Relaxed point defects in BN (R3m)

Each is one defect in a periodic cell, named by the atoms that it adds and removes. Nearby atoms may have rearranged, and its site needn't be the most stable one. Unless it was free, the lattice is the bulk crystal's, which may come from another functional.

One interstitial H atom (B100HN100, charge +1), loosely relaxed in r2SCAN+rVV10:
201
Lattice="-12.5013 0 0 -6.2506 -10.8264 0 -6.2506 -3.6088 13.0117" pbc="T T T"
B -16.25 -10.825 0.004
B -8.753 -10.825 0.004
B -6.251 -10.826 0.003
N -16.251 -9.383 0.003
N -8.751 -9.383 0.003
N -6.251 -9.383 0.015
B -17.5 -8.659 0.004
B -7.503 -8.659 0.004
N -7.501 -7.218 0.003
N -5 -7.218 0.003
B -8.752 -6.495 -0.001
B -6.251 -6.495 0.002
B -3.75 -6.495 -0.001
N -8.751 -5.052 0
N -6.251 -5.052 0.002
N -3.75 -5.052 -0.001
B -10.001 -4.331 0
B -7.501 -4.33 0.001
B -5 -4.33 0.001
B -2.5 -4.331 -0.001
N -12.501 -2.887 0.003
N -10.001 -2.887 0.004
N -7.501 -2.887 0.002
N -5 -2.887 0.002
N -2.5 -2.887 0.003
B -13.752 -2.167 0.004
B -11.251 -2.167 0.004
B -8.75 -2.165 0.002
B -6.251 -2.165 0.001
B -3.751 -2.165 0.002
N -11.251 -0.721 0.016
N -8.751 -0.721 0.004
N -6.251 -0.721 -0.001
N -3.75 -0.721 0.003
N -1.25 -0.721 0.015
B -7.5 0.001 -0.001
B -5.001 0.001 -0.001
N -13.751 -10.826 3.243
N -11.251 -10.826 3.243
B -14.986 -10.099 3.243
B -12.501 -10.104 3.244
B -10.015 -10.099 3.244
N -15 -8.661 3.237
N -12.501 -8.663 3.243
N -10.002 -8.661 3.238
B -16.24 -7.931 3.242
B -13.747 -7.938 3.243
B -11.255 -7.938 3.243
B -8.763 -7.931 3.243
N -16.25 -6.497 3.242
N -13.752 -6.497 3.243
N -11.25 -6.497 3.242
N -8.752 -6.497 3.242
B -15 -5.776 3.244
B -12.501 -5.781 3.243
B -10.002 -5.776 3.244
N -15 -4.332 3.243
N -12.501 -4.334 3.238
N -10.001 -4.332 3.242
B -13.752 -3.625 3.243
B -11.249 -3.626 3.243
N -16.247 -10.826 3.259
N -8.754 -10.827 3.261
B -17.444 -10.074 3.311
B -7.558 -10.073 3.314
N -17.499 -8.661 3.257
N -7.502 -8.66 3.26
B -6.25 -7.929 3.264
N -6.25 -6.498 3.256
B -7.503 -5.773 3.254
B -4.997 -5.773 3.254
N -7.501 -4.332 3.256
N -5 -4.332 3.257
B -8.75 -3.613 3.255
B -6.25 -3.61 3.261
B -3.75 -3.613 3.255
N -13.751 -2.169 3.26
N -11.25 -2.17 3.26
N -8.752 -2.165 3.258
N -6.25 -2.166 3.257
N -3.749 -2.165 3.258
B -12.5 -1.51 3.313
B -2.509 -1.45 3.266
B -9.992 -1.45 3.265
B -7.497 -1.443 3.255
B -5.003 -1.443 3.256
N -18.752 -10.827 3.568
H -18.749 -10.827 4.617
N -21.253 -12.27 6.535
N -18.752 -12.269 6.523
N -16.251 -12.27 6.534
N -13.752 -12.27 6.511
N -11.251 -12.27 6.512
B -14.998 -11.548 6.526
B -12.501 -11.549 6.514
B -10.005 -11.548 6.528
N -20.001 -10.105 6.523
N -17.503 -10.105 6.522
N -15.002 -10.104 6.51
N -12.501 -10.105 6.505
N -10.001 -10.105 6.512
B -16.246 -9.379 6.523
B -13.75 -9.382 6.511
B -11.253 -9.382 6.512
B -8.757 -9.379 6.524
N -18.752 -7.939 6.533
N -16.252 -7.939 6.51
N -13.752 -7.94 6.501
N -11.251 -7.94 6.502
N -8.751 -7.939 6.512
B -17.5 -7.215 6.526
B -15 -7.216 6.511
B -12.501 -7.218 6.506
B -10.003 -7.216 6.512
B -7.503 -7.215 6.527
N -17.502 -5.774 6.51
N -15.002 -5.774 6.505
N -12.502 -5.774 6.502
N -10 -5.774 6.505
N -7.501 -5.774 6.511
B -16.252 -5.052 6.514
B -13.752 -5.055 6.512
B -11.251 -5.055 6.512
B -8.751 -5.052 6.514
B -6.251 -5.052 6.517
N -16.252 -3.609 6.512
N -13.752 -3.609 6.512
N -11.251 -3.609 6.512
N -8.751 -3.608 6.511
N -6.251 -3.609 6.51
B -15.003 -2.89 6.528
B -12.501 -2.894 6.524
B -10 -2.89 6.527
B -7.5 -2.887 6.517
B -5.002 -2.887 6.518
B -20.009 -11.552 6.56
B -17.496 -11.552 6.559
B -18.752 -9.376 6.559
B -22.502 -12.992 9.765
B -20.002 -12.992 9.765
B -17.502 -12.992 9.765
B -15.002 -12.992 9.765
B -12.501 -12.991 9.764
N -20.002 -11.548 9.758
N -17.502 -11.548 9.759
N -15.002 -11.548 9.761
N -12.501 -11.548 9.761
N -10.001 -11.548 9.76
B -21.253 -10.826 9.765
B -18.752 -10.826 9.766
B -16.251 -10.826 9.765
B -13.751 -10.826 9.764
B -11.251 -10.826 9.763
N -18.752 -9.383 9.759
N -16.251 -9.383 9.759
N -13.751 -9.383 9.758
N -11.251 -9.383 9.758
N -8.751 -9.383 9.759
B -20.003 -8.66 9.765
B -17.501 -8.661 9.765
B -15.001 -8.661 9.762
B -12.501 -8.661 9.761
B -10.002 -8.661 9.763
N -17.502 -7.218 9.761
N -15.002 -7.217 9.758
N -12.501 -7.217 9.757
N -10.001 -7.217 9.759
N -7.501 -7.217 9.761
B -18.752 -6.496 9.765
B -16.251 -6.496 9.764
B -13.751 -6.496 9.761
B -11.251 -6.496 9.762
B -8.751 -6.496 9.764
N -16.252 -5.052 9.761
N -13.752 -5.052 9.758
N -11.251 -5.052 9.759
N -8.751 -5.052 9.762
N -6.251 -5.052 9.762
B -17.502 -4.331 9.764
B -15.001 -4.331 9.763
B -12.501 -4.331 9.763
B -10.001 -4.331 9.764
B -7.501 -4.331 9.764
N -15.002 -2.887 9.76
N -12.501 -2.887 9.759
N -10.001 -2.887 9.761
N -7.501 -2.887 9.762
N -5.001 -2.887 9.762
N -20.002 -12.991 13.009
N -17.502 -12.991 13.009
B -21.251 -12.269 13.01
B -18.752 -12.269 13.008
B -16.253 -12.269 13.01
N -21.252 -10.826 13.009
N -18.752 -10.826 13.007
N -16.252 -10.826 13.009
B -20.002 -10.105 13.008
B -17.502 -10.105 13.009
N -20.002 -8.661 13.009
N -17.502 -8.661 13.009
B -18.752 -7.941 13.01

One interstitial H atom (B100HN100, charge -1), loosely relaxed in r2SCAN+rVV10:
201
Lattice="-12.5013 0 0 -6.2506 -10.8264 0 -6.2506 -3.6088 13.0117" pbc="T T T"
B -16.252 -10.826 0.006
B -13.742 -10.829 0.014
B -6.26 -10.829 0.013
N -13.751 -9.379 0.012
N -6.251 -9.378 0.012
B -15 -8.657 0.006
B -12.497 -8.658 0.035
B -7.505 -8.658 0.034
B -5.002 -8.657 0.007
N -15 -7.215 0.01
N -12.5 -7.214 0.022
N -10.001 -7.213 0.027
N -7.503 -7.214 0.022
N -5.003 -7.215 0.011
B -13.75 -6.489 0.031
B -11.25 -6.492 0.026
B -8.752 -6.492 0.026
B -6.253 -6.489 0.033
B -3.751 -6.482 0.012
N -11.25 -5.05 0.023
N -8.753 -5.05 0.025
N -3.751 -5.051 0.02
B -12.502 -4.327 0.05
B -10.001 -4.329 0.024
N -10.001 -2.886 0.02
B -11.254 -2.166 0.03
B -8.749 -2.167 0.032
N -11.25 -0.72 0.009
N -8.752 -0.721 0.011
N -6.252 -0.719 0.025
N -1.25 -0.718 0.022
B -11.235 -10.828 0.073
B -8.768 -10.828 0.073
N -11.253 -9.372 0.068
N -8.75 -9.372 0.068
B -10.001 -8.659 0.058
N -13.745 -5.055 0.059
N -6.257 -5.055 0.065
B -14.997 -4.312 0.061
B -7.5 -4.327 0.054
B -5.006 -4.312 0.067
N -12.494 -2.887 0.059
N -7.509 -2.887 0.065
N -5.024 -2.898 0.091
N -2.478 -2.897 0.081
B -13.764 -2.174 0.063
B -6.239 -2.175 0.069
N -3.751 -0.692 0.1
N -18.752 -10.826 3.263
N -16.252 -10.825 3.261
N -13.752 -10.826 3.263
N -11.252 -10.825 3.267
N -8.751 -10.825 3.266
B -17.503 -10.104 3.26
B -15.001 -10.104 3.26
B -12.5 -10.105 3.263
B -10.002 -10.106 3.258
B -7.503 -10.105 3.262
N -17.502 -8.66 3.261
N -15.002 -8.661 3.261
N -12.502 -8.66 3.263
N -10.002 -8.66 3.26
N -7.501 -8.66 3.263
B -16.252 -7.938 3.26
B -13.752 -7.938 3.261
B -11.252 -7.939 3.259
B -8.752 -7.939 3.259
B -6.251 -7.938 3.261
N -16.252 -6.495 3.262
N -13.752 -6.495 3.261
N -11.252 -6.495 3.255
N -8.752 -6.495 3.255
N -6.251 -6.495 3.262
B -15.002 -5.771 3.26
B -12.503 -5.773 3.258
B -10.002 -5.773 3.255
B -7.501 -5.773 3.259
B -5.001 -5.771 3.261
N -15.002 -4.33 3.263
N -12.502 -4.33 3.258
N -10.002 -4.33 3.254
N -7.502 -4.33 3.259
N -5.001 -4.33 3.265
B -13.754 -3.607 3.255
B -11.253 -3.608 3.257
B -8.751 -3.608 3.258
B -6.249 -3.607 3.257
B -3.751 -3.605 3.256
N -13.752 -2.164 3.263
N -11.252 -2.164 3.261
N -8.752 -2.164 3.262
N -6.252 -2.164 3.266
N -3.751 -2.164 3.273
B -12.504 -1.444 3.26
B -10.002 -1.443 3.261
B -7.499 -1.444 3.262
B -4.999 -1.444 3.257
B -2.504 -1.444 3.257
N -21.251 -12.271 6.505
N -18.751 -12.271 6.498
N -16.251 -12.271 6.494
N -13.75 -12.271 6.499
N -11.25 -12.271 6.506
B -20.001 -11.549 6.504
B -17.501 -11.549 6.502
B -15 -11.549 6.502
B -12.5 -11.549 6.505
B -10 -11.549 6.506
N -20.001 -10.106 6.498
N -17.501 -10.105 6.503
N -15.001 -10.105 6.503
N -12.5 -10.106 6.499
N -10 -10.105 6.496
B -18.751 -9.384 6.502
B -16.251 -9.384 6.507
B -13.75 -9.384 6.502
B -11.25 -9.383 6.493
B -8.75 -9.383 6.492
N -18.75 -7.94 6.494
N -16.251 -7.94 6.503
N -13.751 -7.94 6.494
N -11.25 -7.94 6.475
N -8.749 -7.94 6.475
B -17.501 -7.218 6.502
B -15 -7.218 6.501
B -12.5 -7.218 6.483
B -10 -7.218 6.475
B -7.5 -7.218 6.483
N -17.501 -5.775 6.498
N -15.001 -5.775 6.498
N -12.501 -5.775 6.474
N -10 -5.775 6.457
N -7.499 -5.775 6.474
B -16.251 -5.053 6.504
B -13.75 -5.054 6.491
B -11.25 -5.054 6.474
B -8.75 -5.054 6.475
B -6.25 -5.054 6.492
N -16.251 -3.61 6.505
N -13.75 -3.61 6.495
N -11.25 -3.609 6.474
N -8.75 -3.609 6.475
N -6.25 -3.61 6.495
B -15 -2.888 6.505
B -12.5 -2.888 6.491
B -10 -2.888 6.483
B -7.5 -2.888 6.492
B -4.999 -2.888 6.506
N -9.997 -7.227 9.562
B -11.243 -6.497 9.62
B -8.751 -6.497 9.62
N -11.253 -5.053 9.553
N -8.742 -5.053 9.559
B -9.998 -4.339 9.62
B -17.497 -12.999 9.733
B -14.999 -12.998 9.734
N -9.998 -11.552 9.749
N -11.248 -9.386 9.719
N -8.747 -9.386 9.718
B -20 -8.662 9.732
B -12.496 -8.662 9.733
B -9.997 -8.661 9.673
N -12.495 -7.22 9.698
N -7.5 -7.22 9.696
B -18.752 -6.499 9.731
B -13.744 -6.499 9.731
N -13.748 -5.056 9.715
N -6.247 -5.056 9.717
B -12.495 -4.336 9.668
B -7.501 -4.336 9.672
N -14.998 -2.891 9.748
N -12.498 -2.89 9.716
N -9.997 -2.894 9.7
N -7.497 -2.891 9.718
N -4.997 -2.891 9.749
B -22.499 -12.995 9.758
B -19.997 -12.996 9.751
B -12.5 -12.996 9.753
N -19.999 -11.552 9.756
N -17.498 -11.553 9.757
N -14.998 -11.552 9.757
N -12.498 -11.552 9.757
B -21.249 -10.828 9.752
B -18.748 -10.83 9.764
B -16.248 -10.831 9.768
B -13.748 -10.83 9.765
B -11.248 -10.828 9.753
N -18.748 -9.386 9.756
N -16.248 -9.387 9.765
N -13.748 -9.386 9.756
B -17.499 -8.664 9.766
B -14.998 -8.664 9.767
N -17.499 -7.221 9.755
N -14.997 -7.221 9.755
B -16.248 -6.499 9.763
N -16.248 -5.056 9.755
B -17.5 -4.335 9.752
B -14.996 -4.335 9.751
H -10.011 -5.759 11.465
B -10.003 -5.769 12.673
N -22.502 -12.989 13.009

One interstitial H atom (B100HN100, atomic moments summing to 0.7 μB), loosely relaxed in r2SCAN+rVV10:
201
Lattice="-12.5013 0 0 -6.2506 -10.8264 0 -6.2506 -3.6088 13.0117" pbc="T T T"
B -18.751 -10.824 0.009
B -16.252 -10.824 0.004
B -13.752 -10.824 0.01
B -11.252 -10.818 0.038
B -8.75 -10.818 0.037
N -16.252 -9.38 -0.001
N -13.751 -9.38 0.004
N -11.253 -9.376 0.027
N -8.749 -9.376 0.027
N -6.251 -9.38 0.004
B -15.002 -8.659 0.004
B -12.502 -8.656 0.015
B -10.001 -8.658 0.024
B -7.501 -8.656 0.014
B -5.001 -8.659 0.004
N -15.001 -7.215 0.003
N -12.5 -7.215 0.003
N -10.001 -7.215 0.004
N -7.502 -7.215 0.003
N -5.002 -7.215 0.004
B -13.75 -6.495 0.014
B -11.25 -6.493 0.008
B -8.752 -6.493 0.008
B -6.253 -6.495 0.014
B -3.751 -6.494 0.009
N -13.747 -5.055 0.025
N -11.251 -5.05 0.004
N -8.751 -5.05 0.004
N -6.255 -5.055 0.026
N -3.75 -5.05 0.02
B -14.996 -4.332 0.035
B -12.5 -4.329 0.022
B -10.001 -4.33 0.008
B -7.502 -4.329 0.023
B -5.007 -4.332 0.036
N -12.495 -2.886 0.025
N -10.001 -2.886 0.003
N -7.507 -2.886 0.027
B -13.745 -2.167 0.035
B -11.248 -2.164 0.013
B -8.754 -2.164 0.014
B -6.257 -2.167 0.038
N -11.251 -0.72 0.003
N -8.752 -0.72 0.004
N -6.251 -0.72 0.022
N -1.25 -0.72 0.021
N -5.019 -2.896 0.075
N -2.481 -2.896 0.071
N -3.75 -0.698 0.077
N -11.251 -6.496 3.25
N -8.75 -6.496 3.249
N -10.001 -4.33 3.249
N -18.751 -10.826 3.254
N -16.251 -10.826 3.252
N -13.751 -10.826 3.254
N -11.251 -10.826 3.258
N -8.75 -10.826 3.257
B -17.501 -10.104 3.255
B -15.001 -10.104 3.256
B -12.501 -10.104 3.259
B -10.001 -10.105 3.258
B -7.501 -10.104 3.258
N -17.501 -8.661 3.252
N -15.001 -8.661 3.252
N -12.501 -8.661 3.253
N -10.001 -8.661 3.254
N -7.5 -8.661 3.253
B -16.251 -7.939 3.255
B -13.751 -7.939 3.255
B -11.251 -7.939 3.255
B -8.751 -7.939 3.254
B -6.25 -7.939 3.255
N -16.251 -6.496 3.254
N -13.751 -6.496 3.253
N -6.25 -6.496 3.253
B -15.001 -5.774 3.258
B -12.501 -5.774 3.254
B -10.001 -5.774 3.252
B -7.5 -5.773 3.254
B -5 -5.774 3.258
N -15.001 -4.331 3.257
N -12.501 -4.33 3.253
N -7.5 -4.33 3.253
N -5 -4.331 3.257
B -13.752 -3.608 3.257
B -11.251 -3.609 3.254
B -8.75 -3.609 3.254
B -6.25 -3.608 3.257
B -3.75 -3.607 3.256
N -13.751 -2.164 3.257
N -11.251 -2.165 3.253
N -8.751 -2.165 3.253
N -6.251 -2.164 3.258
N -3.75 -2.165 3.262
B -12.501 -1.443 3.258
B -10.001 -1.443 3.255
B -7.5 -1.443 3.258
B -4.999 -1.444 3.257
B -2.501 -1.444 3.256
N -21.251 -12.271 6.501
N -18.751 -12.271 6.498
N -16.25 -12.271 6.495
N -13.75 -12.271 6.498
N -11.25 -12.271 6.501
B -20.001 -11.549 6.501
B -17.5 -11.549 6.5
B -15 -11.549 6.5
B -12.5 -11.549 6.501
B -10 -11.549 6.502
N -20.001 -10.106 6.498
N -17.5 -10.106 6.499
N -15 -10.106 6.499
N -12.5 -10.106 6.498
N -10 -10.105 6.496
B -18.751 -9.384 6.5
B -16.25 -9.384 6.502
B -13.75 -9.384 6.5
B -11.25 -9.384 6.496
B -8.749 -9.384 6.496
N -18.75 -7.941 6.495
N -16.25 -7.94 6.499
N -13.75 -7.94 6.495
N -11.25 -7.94 6.487
N -8.749 -7.94 6.487
B -17.5 -7.219 6.5
B -15 -7.219 6.5
B -12.5 -7.219 6.491
B -10 -7.219 6.487
B -7.499 -7.219 6.491
N -17.5 -5.775 6.497
N -15 -5.775 6.498
N -12.5 -5.775 6.487
N -10 -5.775 6.479
N -7.499 -5.775 6.487
B -16.25 -5.053 6.501
B -13.75 -5.053 6.496
B -11.25 -5.053 6.487
B -8.75 -5.053 6.487
B -6.249 -5.053 6.496
N -16.25 -3.61 6.501
N -13.75 -3.61 6.496
N -11.25 -3.609 6.487
N -8.75 -3.61 6.487
N -6.249 -3.61 6.496
B -15 -2.888 6.502
B -12.5 -2.888 6.496
B -10 -2.888 6.491
B -7.499 -2.888 6.496
B -4.999 -2.888 6.502
B -17.499 -12.995 9.738
B -14.997 -12.995 9.738
N -9.996 -11.551 9.75
N -11.247 -9.386 9.737
N -8.747 -9.385 9.737
B -19.998 -8.664 9.738
B -12.497 -8.664 9.738
B -9.997 -8.665 9.712
N -12.498 -7.22 9.718
N -9.997 -7.222 9.66
N -7.497 -7.22 9.719
B -18.747 -6.499 9.738
B -13.749 -6.499 9.738
B -11.249 -6.5 9.676
B -8.745 -6.5 9.676
N -13.748 -5.056 9.736
N -11.249 -5.055 9.658
N -8.746 -5.055 9.658
N -6.247 -5.055 9.736
B -12.499 -4.333 9.711
B -9.997 -4.331 9.675
B -7.496 -4.333 9.711
N -14.997 -2.89 9.75
N -12.497 -2.891 9.736
N -9.997 -2.89 9.718
N -7.496 -2.891 9.736
N -4.996 -2.891 9.75
B -22.498 -12.995 9.754
B -19.998 -12.995 9.752
B -12.497 -12.995 9.751
N -19.998 -11.551 9.752
N -17.497 -11.552 9.751
N -14.997 -11.552 9.751
N -12.497 -11.552 9.752
B -21.248 -10.829 9.752
B -18.748 -10.83 9.755
B -16.247 -10.83 9.755
B -13.747 -10.83 9.755
B -11.247 -10.83 9.752
N -18.748 -9.386 9.751
N -16.247 -9.386 9.754
N -13.747 -9.386 9.751
B -17.498 -8.665 9.755
B -14.997 -8.665 9.754
N -17.498 -7.221 9.751
N -14.998 -7.222 9.751
B -16.248 -6.499 9.755
N -16.248 -5.056 9.752
B -17.497 -4.334 9.751
B -14.998 -4.334 9.752
H -10.007 -5.761 11.56
B -10.001 -5.772 12.904
